Relaxed structures from a DFT study of B on C's site at the Frank partial of interstitial type in C (Fd-3m)

They can include metastable forms and reference structures, such as a clean host or a free molecule. Learned potentials proposed many of the starting structures, and made any amorphous part.

The defect in the perfect supercell (BC575, net moment 1 μB), relaxed in r2SCAN:
576
Lattice="13.0796 -12.3316 0 13.0796 12.3316 0 0 0 10.0687" pbc="T T T"
C 13.08 -10.79 0
C 14.532 -10.277 0
C 10.173 -8.734 -0.001
C 14.532 -8.735 0
C 11.626 -8.221 0
C 15.985 -8.222 0.001
C 7.267 -6.679 -0.001
C 11.626 -6.679 0
C 15.985 -6.68 0.001
C 8.719 -6.166 0
C 13.079 -6.166 0
C 17.436 -6.168 0.002
C 8.72 -4.624 0
C 13.079 -4.624 0
C 17.432 -4.623 0.006
C 5.813 -4.111 0
C 10.172 -4.111 0
C 14.531 -4.111 0.001
C 18.88 -4.119 -0.001
C 5.813 -2.569 0
C 10.173 -2.569 0
C 14.532 -2.569 0
C 2.906 -2.056 0
C 7.266 -2.056 0
C 11.626 -2.056 0.001
C 15.986 -2.056 0
C 2.907 -0.514 0
C 7.267 -0.513 0
C 11.626 -0.514 0
C 15.986 -0.514 0
C 20.344 -0.507 0.002
C 0 0 0
C 4.36 -0.001 0
C 8.72 -0.001 0.001
C 13.08 -0.001 0
C 17.439 -0.001 0
C 21.799 0 -0.001
C 4.36 1.541 0
C 8.72 1.542 0
C 13.08 1.541 0
C 17.439 1.542 -0.001
C 21.8 1.544 -0.001
C 5.813 2.054 0.001
C 10.173 2.054 0.001
C 14.533 2.055 0
C 18.892 2.055 0
C 23.253 2.056 -0.001
C 5.813 3.597 0.001
C 10.173 3.597 0.001
C 14.533 3.597 0
C 18.893 3.598 -0.001
C 7.266 4.111 0.002
C 11.627 4.11 0.001
C 15.986 4.11 0
C 20.346 4.11 0
C 7.267 5.655 0
C 11.627 5.652 0
C 15.987 5.652 -0.001
C 8.725 6.162 0.012
C 13.08 6.165 0
C 17.44 6.165 0
C 8.739 7.697 0.029
C 13.081 7.707 -0.001
C 17.44 7.708 -0.001
C 10.176 8.214 0.01
C 14.533 8.22 -0.001
C 14.533 9.762 -0.001
C 11.624 10.275 -0.001
C 12.353 -10.277 1.258
C 12.353 -8.735 1.258
C 16.712 -8.735 1.259
C 9.446 -8.221 1.258
C 13.805 -8.222 1.259
C 9.446 -6.679 1.258
C 13.805 -6.68 1.259
C 18.166 -6.679 1.259
C 6.54 -6.166 1.258
C 10.899 -6.166 1.259
C 15.258 -6.167 1.26
C 6.54 -4.624 1.258
C 10.899 -4.624 1.259
C 15.256 -4.624 1.261
C 19.62 -4.624 1.256
C 7.993 -4.111 1.259
C 12.352 -4.111 1.259
C 16.707 -4.112 1.261
C 21.08 -4.119 1.266
C 3.634 -2.569 1.258
C 7.993 -2.569 1.258
C 12.353 -2.569 1.259
C 16.712 -2.57 1.259
C 21.074 -2.57 1.255
C 5.087 -2.056 1.259
C 9.446 -2.056 1.259
C 13.806 -2.056 1.259
C 18.166 -2.057 1.258
C 22.525 -2.057 1.257
C 0.727 -0.514 1.258
C 5.087 -0.514 1.258
C 9.447 -0.513 1.259
C 13.806 -0.514 1.259
C 18.166 -0.514 1.258
C 22.526 -0.513 1.257
C 2.18 0 1.258
C 6.54 -0.001 1.259
C 10.9 -0.001 1.259
C 15.259 -0.001 1.259
C 19.618 0.002 1.26
C 23.979 -0.001 1.258
C 2.18 1.541 1.258
C 6.54 1.542 1.259
C 10.9 1.541 1.259
C 15.26 1.541 1.258
C 19.619 1.544 1.258
C 23.979 1.542 1.258
C 3.633 2.055 1.259
C 7.993 2.054 1.26
C 12.353 2.055 1.259
C 16.713 2.055 1.258
C 21.072 2.055 1.258
C 7.994 3.597 1.259
C 12.354 3.596 1.259
C 16.713 3.597 1.258
C 21.073 3.598 1.258
C 5.086 4.11 1.26
C 9.448 4.106 1.263
C 13.806 4.11 1.259
C 18.166 4.11 1.258
C 9.448 5.644 1.261
C 13.807 5.652 1.258
C 18.166 5.652 1.258
C 6.54 6.165 1.259
C 10.901 6.164 1.261
C 15.26 6.165 1.258
C 10.909 7.709 1.26
C 15.261 7.707 1.258
C 12.357 8.22 1.262
C 16.713 8.221 1.258
C 12.354 9.763 1.258
C 13.806 10.276 1.258
C 13.08 -10.79 2.517
C 14.533 -10.277 2.517
C 10.173 -8.734 2.517
C 14.533 -8.735 2.517
C 11.626 -8.221 2.517
C 15.986 -8.222 2.518
C 7.267 -6.679 2.517
C 11.626 -6.679 2.517
C 15.986 -6.68 2.518
C 8.719 -6.166 2.517
C 13.078 -6.166 2.518
C 17.439 -6.167 2.518
C 8.72 -4.624 2.517
C 13.078 -4.624 2.518
C 17.439 -4.624 2.518
C 5.813 -4.111 2.517
C 10.172 -4.111 2.517
C 14.53 -4.111 2.518
C 18.893 -4.113 2.517
C 5.814 -2.569 2.517
C 10.173 -2.569 2.517
C 14.532 -2.569 2.518
C 18.894 -2.57 2.515
C 23.253 -2.569 2.516
C 2.907 -2.056 2.517
C 7.266 -2.056 2.517
C 11.626 -2.056 2.518
C 15.986 -2.056 2.518
C 20.347 -2.057 2.515
C 2.907 -0.514 2.517
C 7.267 -0.514 2.517
C 11.627 -0.514 2.517
C 15.986 -0.514 2.517
C 20.346 -0.513 2.516
C 24.706 -0.514 2.516
C 0 0 2.517
C 4.36 0 2.517
C 8.72 -0.001 2.518
C 13.08 -0.001 2.518
C 17.439 -0.001 2.517
C 21.799 -0.001 2.516
C 4.36 1.542 2.517
C 8.72 1.541 2.518
C 13.08 1.541 2.517
C 17.439 1.542 2.517
C 21.799 1.542 2.516
C 5.813 2.055 2.518
C 10.174 2.053 2.519
C 14.533 2.055 2.517
C 18.892 2.056 2.517
C 23.252 2.055 2.517
C 5.813 3.597 2.518
C 10.174 3.594 2.519
C 14.534 3.596 2.517
C 18.893 3.598 2.517
C 7.266 4.11 2.518
C 11.627 4.109 2.518
C 15.986 4.11 2.517
C 20.346 4.11 2.517
C 7.267 5.652 2.518
C 11.628 5.651 2.517
C 15.987 5.652 2.516
C 8.72 6.163 2.52
C 13.081 6.165 2.518
C 17.44 6.166 2.517
C 8.719 7.709 2.522
C 13.084 7.708 2.517
C 17.44 7.708 2.516
C 10.175 8.22 2.518
C 14.535 8.221 2.518
C 14.534 9.763 2.516
C 11.626 10.276 2.517
C 12.353 -10.277 3.775
C 12.353 -8.735 3.775
C 16.713 -8.735 3.776
C 9.446 -8.221 3.775
C 13.806 -8.221 3.776
C 9.446 -6.679 3.775
C 13.806 -6.68 3.776
C 18.166 -6.679 3.776
C 6.54 -6.166 3.776
C 10.899 -6.166 3.776
C 15.259 -6.166 3.776
C 6.54 -4.624 3.775
C 10.899 -4.624 3.776
C 15.258 -4.624 3.776
C 19.62 -4.624 3.776
C 7.993 -4.111 3.776
C 12.351 -4.111 3.776
C 16.712 -4.112 3.777
C 21.075 -4.113 3.777
C 3.634 -2.569 3.775
C 7.993 -2.569 3.776
C 12.352 -2.569 3.776
C 16.713 -2.569 3.776
C 21.073 -2.569 3.774
C 5.087 -2.056 3.776
C 9.446 -2.056 3.776
C 13.806 -2.055 3.776
C 18.167 -2.057 3.776
C 22.526 -2.056 3.775
C 0.727 -0.514 3.775
C 5.087 -0.514 3.776
C 9.447 -0.514 3.776
C 13.806 -0.514 3.776
C 18.167 -0.514 3.775
C 22.526 -0.513 3.774
C 2.18 0 3.776
C 6.54 0 3.776
C 10.9 -0.001 3.776
C 15.259 0 3.776
C 19.62 -0.001 3.775
C 23.979 0 3.775
C 2.18 1.542 3.776
C 6.54 1.542 3.776
C 10.9 1.54 3.776
C 15.26 1.541 3.775
C 19.619 1.542 3.775
C 23.979 1.542 3.775
C 3.633 2.055 3.776
C 7.993 2.055 3.777
C 12.354 2.054 3.776
C 16.713 2.055 3.776
C 21.073 2.055 3.775
C 7.994 3.597 3.776
C 12.354 3.596 3.776
C 16.713 3.597 3.775
C 21.073 3.598 3.775
C 5.086 4.11 3.777
C 9.447 4.109 3.777
C 13.807 4.11 3.776
C 18.166 4.111 3.775
C 9.447 5.651 3.776
C 13.808 5.652 3.775
C 18.166 5.653 3.775
C 6.54 6.165 3.777
C 10.9 6.165 3.776
C 15.261 6.165 3.776
C 10.902 7.708 3.774
C 15.262 7.707 3.775
C 12.355 8.221 3.775
C 16.714 8.221 3.776
C 12.354 9.763 3.775
C 13.807 10.276 3.775
C 13.08 -10.79 5.034
C 14.533 -10.277 5.034
C 10.173 -8.734 5.034
C 14.533 -8.735 5.034
C 11.626 -8.221 5.034
C 15.986 -8.221 5.035
C 7.266 -6.679 5.034
C 11.626 -6.679 5.034
C 15.986 -6.679 5.035
C 8.719 -6.166 5.034
C 13.079 -6.166 5.035
C 17.439 -6.166 5.035
C 8.72 -4.624 5.034
C 13.078 -4.624 5.034
C 17.439 -4.624 5.035
C 5.813 -4.111 5.034
C 10.172 -4.111 5.035
C 14.53 -4.111 5.034
C 18.893 -4.112 5.037
C 5.814 -2.569 5.034
C 10.173 -2.569 5.035
C 14.533 -2.569 5.034
C 18.894 -2.569 5.035
C 23.254 -2.568 5.033
C 2.907 -2.055 5.034
C 7.266 -2.056 5.035
C 11.626 -2.056 5.035
C 15.986 -2.056 5.035
C 20.347 -2.056 5.035
C 2.907 -0.514 5.034
C 7.267 -0.513 5.035
C 11.627 -0.514 5.035
C 15.986 -0.514 5.034
C 20.346 -0.512 5.033
C 24.706 -0.513 5.033
C 0 0 5.034
C 4.36 0 5.035
C 8.72 -0.001 5.035
C 13.08 0 5.035
C 17.439 -0.001 5.034
C 21.799 0 5.034
C 4.36 1.542 5.035
C 8.72 1.542 5.035
C 13.08 1.541 5.035
C 17.439 1.542 5.033
C 21.799 1.543 5.033
C 5.813 2.055 5.035
C 10.174 2.053 5.035
C 14.533 2.055 5.035
C 18.892 2.056 5.033
C 23.252 2.055 5.034
C 5.813 3.597 5.035
C 10.174 3.595 5.034
C 14.534 3.596 5.034
C 18.893 3.598 5.033
C 7.266 4.11 5.036
C 11.627 4.109 5.035
C 15.986 4.11 5.034
C 20.346 4.111 5.034
C 7.267 5.653 5.035
C 11.628 5.652 5.034
C 15.987 5.652 5.034
C 8.72 6.164 5.035
C 13.081 6.165 5.034
C 17.44 6.166 5.034
C 8.719 7.71 5.027
C 13.084 7.708 5.032
C 17.44 7.708 5.034
C 10.175 8.22 5.033
C 14.535 8.221 5.033
C 14.534 9.763 5.033
C 11.627 10.276 5.034
C 12.353 -10.276 6.293
C 12.353 -8.734 6.292
C 16.713 -8.735 6.293
C 9.446 -8.221 6.293
C 13.806 -8.221 6.293
C 9.446 -6.679 6.292
C 13.805 -6.679 6.293
C 18.166 -6.679 6.294
C 6.54 -6.166 6.293
C 10.899 -6.166 6.293
C 15.258 -6.166 6.293
C 6.54 -4.624 6.293
C 10.899 -4.624 6.293
C 15.257 -4.624 6.291
C 19.621 -4.623 6.295
C 7.993 -4.111 6.293
C 12.352 -4.111 6.293
C 16.707 -4.112 6.292
C 21.08 -4.117 6.288
C 3.634 -2.569 6.293
C 7.993 -2.568 6.293
C 12.353 -2.569 6.293
C 16.712 -2.569 6.292
C 21.074 -2.568 6.292
C 5.087 -2.056 6.293
C 9.446 -2.056 6.293
C 13.806 -2.056 6.293
C 18.167 -2.057 6.295
C 22.526 -2.057 6.293
C 0.727 -0.513 6.292
C 5.087 -0.514 6.293
C 9.447 -0.513 6.293
C 13.806 -0.514 6.293
C 18.166 -0.513 6.292
C 22.526 -0.512 6.291
C 2.18 0 6.293
C 6.54 0 6.293
C 10.9 -0.001 6.294
C 15.26 0 6.293
C 19.619 0.004 6.291
C 23.979 0 6.292
C 2.18 1.542 6.293
C 6.54 1.542 6.293
C 10.9 1.542 6.293
C 15.26 1.541 6.293
C 19.619 1.545 6.29
C 23.98 1.542 6.292
C 3.633 2.055 6.293
C 7.993 2.055 6.294
C 12.353 2.055 6.293
C 16.713 2.055 6.293
C 21.072 2.056 6.292
C 7.994 3.598 6.293
C 12.354 3.597 6.293
C 16.713 3.597 6.292
C 21.073 3.598 6.292
C 5.086 4.11 6.294
C 9.448 4.107 6.292
C 13.807 4.11 6.293
C 18.166 4.111 6.292
C 9.449 5.647 6.291
C 13.807 5.652 6.293
C 18.166 5.653 6.292
C 6.54 6.166 6.295
C 10.901 6.165 6.293
C 15.26 6.165 6.293
C 10.91 7.71 6.288
C 15.261 7.707 6.292
C 12.357 8.22 6.289
C 16.713 8.221 6.293
C 12.354 9.763 6.291
C 13.807 10.276 6.292
C 17.432 -4.623 7.546
C 23.253 -2.568 7.55
C 20.343 -0.505 7.544
C 21.8 1.544 7.55
C 8.724 6.165 7.547
C 8.741 7.701 7.517
C 10.176 8.215 7.542
C 13.08 -10.79 7.551
C 14.533 -10.277 7.551
C 10.173 -8.733 7.551
C 14.532 -8.735 7.551
C 11.626 -8.221 7.551
C 15.985 -8.222 7.552
C 7.267 -6.679 7.551
C 11.626 -6.679 7.551
C 15.985 -6.68 7.551
C 8.719 -6.166 7.551
C 13.079 -6.166 7.552
C 17.437 -6.168 7.552
C 8.72 -4.624 7.551
C 13.079 -4.624 7.551
C 5.813 -4.111 7.551
C 10.173 -4.111 7.552
C 14.531 -4.111 7.552
C 18.882 -4.117 7.556
C 5.813 -2.568 7.551
C 10.173 -2.568 7.552
C 14.533 -2.569 7.551
C 18.894 -2.569 7.552
C 2.907 -2.056 7.551
C 7.266 -2.056 7.552
C 11.626 -2.056 7.552
C 15.986 -2.056 7.552
C 20.348 -2.047 7.554
C 2.907 -0.514 7.551
C 7.267 -0.513 7.552
C 11.627 -0.514 7.552
C 15.986 -0.514 7.551
C 24.707 -0.513 7.55
C 0 0 7.551
C 4.36 -0.001 7.552
C 8.72 0 7.552
C 13.08 0 7.552
C 17.44 -0.001 7.551
C 21.8 0.001 7.55
C 4.36 1.542 7.552
C 8.72 1.543 7.552
C 13.08 1.541 7.552
C 17.439 1.542 7.551
C 5.813 2.055 7.552
C 10.173 2.055 7.553
C 14.533 2.055 7.552
C 18.892 2.056 7.551
C 23.253 2.056 7.551
C 5.813 3.597 7.552
C 10.173 3.597 7.552
C 14.533 3.597 7.551
C 18.893 3.598 7.551
C 7.266 4.111 7.553
C 11.627 4.11 7.552
C 15.986 4.11 7.551
C 20.346 4.11 7.551
C 7.267 5.657 7.553
C 11.627 5.653 7.551
C 15.987 5.652 7.551
C 13.08 6.165 7.551
C 17.44 6.165 7.551
C 13.081 7.708 7.55
C 17.44 7.708 7.551
C 14.533 8.221 7.551
C 14.533 9.763 7.551
C 11.625 10.275 7.551
C 12.354 -10.275 8.81
C 12.353 -8.734 8.81
C 16.711 -8.737 8.81
C 9.446 -8.221 8.81
C 13.806 -8.221 8.81
C 9.446 -6.679 8.81
C 13.806 -6.679 8.81
C 18.162 -6.686 8.811
C 6.54 -6.166 8.81
C 10.899 -6.166 8.81
C 15.258 -6.166 8.811
C 19.607 -6.169 8.812
C 6.54 -4.624 8.81
C 10.899 -4.624 8.81
C 15.258 -4.624 8.81
C 19.583 -4.633 8.81
C 7.993 -4.111 8.81
C 12.352 -4.111 8.81
C 16.71 -4.112 8.811
B 21.07 -4.12 8.815
C 3.634 -2.569 8.81
C 7.993 -2.568 8.81
C 12.353 -2.569 8.81
C 16.713 -2.569 8.81
C 21.075 -2.524 8.805
C 5.087 -2.056 8.81
C 9.446 -2.056 8.81
C 13.806 -2.056 8.811
C 18.167 -2.057 8.81
C 22.523 -2.048 8.809
C 0.726 -0.514 8.809
C 5.087 -0.513 8.81
C 9.447 -0.513 8.81
C 13.806 -0.514 8.81
C 18.166 -0.514 8.809
C 22.532 -0.505 8.808
C 2.179 -0.001 8.81
C 6.54 0 8.811
C 10.9 -0.001 8.811
C 15.26 -0.001 8.81
C 19.619 0 8.809
C 23.981 0.004 8.809
C 2.179 1.541 8.81
C 6.54 1.542 8.81
C 10.9 1.542 8.81
C 15.26 1.541 8.81
C 19.619 1.544 8.809
C 23.981 1.545 8.809
C 3.632 2.053 8.81
C 7.993 2.055 8.811
C 12.353 2.055 8.811
C 16.713 2.055 8.81
C 21.073 2.055 8.809
C 7.993 3.6 8.811
C 12.353 3.597 8.81
C 16.713 3.597 8.809
C 21.073 3.598 8.809
C 5.082 4.106 8.811
C 9.447 4.111 8.812
C 13.806 4.11 8.81
C 18.166 4.11 8.81
C 9.446 5.656 8.811
C 13.807 5.652 8.81
C 18.166 5.653 8.809
C 10.899 6.166 8.811
C 15.26 6.165 8.81
C 10.898 7.708 8.809
C 15.26 7.707 8.809
C 12.351 8.22 8.81
C 16.713 8.221 8.81
C 12.352 9.762 8.809
C 13.805 10.276 8.81
C 18.894 -2.57 10.066
C 23.251 -2.57 10.067
C 20.347 -2.051 10.066
C 24.706 -0.513 10.068
